Relaxed structures from a DFT study of CH2NH adsorbed on Mo(111)

They can include metastable forms and reference structures, such as a clean host or a free molecule. Learned potentials proposed many of the starting structures, and made any amorphous part.

A slab (CH3Mo84N), relaxed in rev-vdW-DF2 with the first 42 atoms held:
89
Lattice="11.7814 0 0 -5.8907 10.203 0 0 0 25" pbc="T T F"
Mo 9.257 0.486 6
Mo 1.683 1.943 6
Mo 5.891 3.401 6
Mo -1.683 4.859 6
Mo 2.525 6.316 6
Mo 6.732 7.774 6
Mo -0.841 9.231 6
Mo 6.732 0.972 6.909
Mo -0.841 2.429 6.909
Mo 3.366 3.887 6.909
Mo 7.574 5.344 6.909
Mo 0 6.802 6.909
Mo 4.208 8.26 6.909
Mo -3.366 9.717 6.909
Mo 0 0 7.818
Mo 4.208 1.458 7.818
Mo 8.415 2.915 7.818
Mo 0.842 4.373 7.818
Mo 5.049 5.83 7.818
Mo -2.525 7.288 7.818
Mo 1.683 8.745 7.818
Mo 9.257 0.486 8.727
Mo 1.683 1.943 8.727
Mo 5.891 3.401 8.727
Mo -1.683 4.859 8.727
Mo 2.525 6.316 8.727
Mo 6.732 7.774 8.727
Mo -0.841 9.231 8.727
Mo 6.732 0.972 9.636
Mo -0.841 2.429 9.636
Mo 3.366 3.887 9.636
Mo 7.574 5.344 9.636
Mo 0 6.802 9.636
Mo 4.208 8.26 9.636
Mo -3.366 9.717 9.636
Mo 0 0 10.545
Mo 4.208 1.458 10.545
Mo 8.415 2.915 10.545
Mo 0.842 4.373 10.545
Mo 5.049 5.83 10.545
Mo -2.525 7.288 10.545
Mo 1.683 8.745 10.545
Mo 9.257 0.483 11.466
Mo 1.684 1.946 11.464
Mo 5.89 3.402 11.468
Mo -1.683 4.86 11.464
Mo 2.53 6.317 11.466
Mo 6.73 7.774 11.467
Mo -0.842 9.231 11.461
Mo 6.731 0.957 12.395
Mo -0.844 2.421 12.395
Mo 3.367 3.885 12.39
Mo 7.571 5.341 12.399
Mo 0.001 6.803 12.398
Mo 4.215 8.252 12.381
Mo -3.376 9.714 12.397
Mo 4.205 1.458 13.288
Mo 8.408 2.916 13.293
Mo 0.826 4.375 13.293
Mo 5.04 5.853 13.312
Mo -2.522 7.288 13.295
Mo 1.701 8.738 13.303
Mo 5.88 10.194 13.295
Mo 9.24 0.471 14.241
Mo 2.51 6.319 14.238
Mo 1.678 1.949 14.267
Mo 5.882 3.399 14.284
Mo -1.69 4.859 14.28
Mo 6.727 7.772 14.274
Mo -0.86 9.235 14.264
Mo 6.73 0.937 15.027
Mo -0.853 2.404 15.017
Mo 3.347 3.893 15.015
Mo 7.576 5.35 15.027
Mo 0.013 6.821 15.031
Mo -3.393 9.725 15.023
Mo 4.207 8.28 15.146
Mo 4.195 1.453 15.737
Mo 8.4 2.911 15.735
Mo 0.835 4.356 15.739
Mo -2.52 7.285 15.742
Mo 5.082 5.723 15.758
Mo 1.629 8.755 15.832
Mo 5.849 10.198 15.793
N 3.291 8.32 17.107
C 4.466 9.13 17.349
H 4.205 10.17 17.646
H 3.256 7.47 17.678
H 5.165 8.668 18.066

A slab (CH3Mo84N), relaxed in rev-vdW-DF2 with the first 42 atoms held:
89
Lattice="11.7814 0 0 -5.8907 10.203 0 0 0 25" pbc="T T F"
Mo 9.257 0.486 6
Mo 1.683 1.943 6
Mo 5.891 3.401 6
Mo -1.683 4.859 6
Mo 2.525 6.316 6
Mo 6.732 7.774 6
Mo -0.841 9.231 6
Mo 6.732 0.972 6.909
Mo -0.841 2.429 6.909
Mo 3.366 3.887 6.909
Mo 7.574 5.344 6.909
Mo 0 6.802 6.909
Mo 4.208 8.26 6.909
Mo -3.366 9.717 6.909
Mo 0 0 7.818
Mo 4.208 1.458 7.818
Mo 8.415 2.915 7.818
Mo 0.842 4.373 7.818
Mo 5.049 5.83 7.818
Mo -2.525 7.288 7.818
Mo 1.683 8.745 7.818
Mo 9.257 0.486 8.727
Mo 1.683 1.943 8.727
Mo 5.891 3.401 8.727
Mo -1.683 4.859 8.727
Mo 2.525 6.316 8.727
Mo 6.732 7.774 8.727
Mo -0.841 9.231 8.727
Mo 6.732 0.972 9.636
Mo -0.841 2.429 9.636
Mo 3.366 3.887 9.636
Mo 7.574 5.344 9.636
Mo 0 6.802 9.636
Mo 4.208 8.26 9.636
Mo -3.366 9.717 9.636
Mo 0 0 10.545
Mo 4.208 1.458 10.545
Mo 8.415 2.915 10.545
Mo 0.842 4.373 10.545
Mo 5.049 5.83 10.545
Mo -2.525 7.288 10.545
Mo 1.683 8.745 10.545
Mo 5.887 3.402 11.447
Mo 9.258 0.486 11.468
Mo 1.682 1.942 11.471
Mo -1.679 4.855 11.47
Mo 2.523 6.313 11.468
Mo 6.737 7.781 11.467
Mo -0.841 9.23 11.461
Mo 6.734 0.957 12.36
Mo -0.849 2.427 12.417
Mo 3.352 3.879 12.39
Mo 7.581 5.344 12.379
Mo -0.001 6.791 12.4
Mo 4.205 8.26 12.4
Mo -3.363 9.716 12.415
Mo 0.002 0.007 13.31
Mo 4.215 1.442 13.29
Mo 8.401 2.896 13.302
Mo 0.845 4.356 13.31
Mo 5.042 5.84 13.282
Mo -2.532 7.286 13.295
Mo 1.676 8.75 13.294
Mo 5.87 3.414 14.118
Mo 9.245 0.504 14.284
Mo 1.698 1.927 14.29
Mo -1.693 4.84 14.29
Mo 2.516 6.31 14.284
Mo 6.726 7.781 14.283
Mo -0.855 9.223 14.273
Mo 6.722 0.957 15.041
Mo 3.382 3.878 15.05
Mo 7.565 5.316 15.002
Mo -0.007 6.788 15.022
Mo 4.195 8.26 15.025
Mo -0.873 2.433 15.053
Mo -3.35 9.723 15.053
Mo 5.056 5.845 15.735
Mo -2.533 7.273 15.741
Mo 1.692 8.683 15.747
Mo 11.773 0.001 15.751
Mo 4.319 1.562 15.821
Mo 8.23 2.925 15.809
Mo 0.816 4.358 15.758
N 6.366 2.077 16.961
C 5.202 2.929 17.292
H 5.471 4.009 17.25
H 6.574 1.462 17.757
H 4.793 2.703 18.293
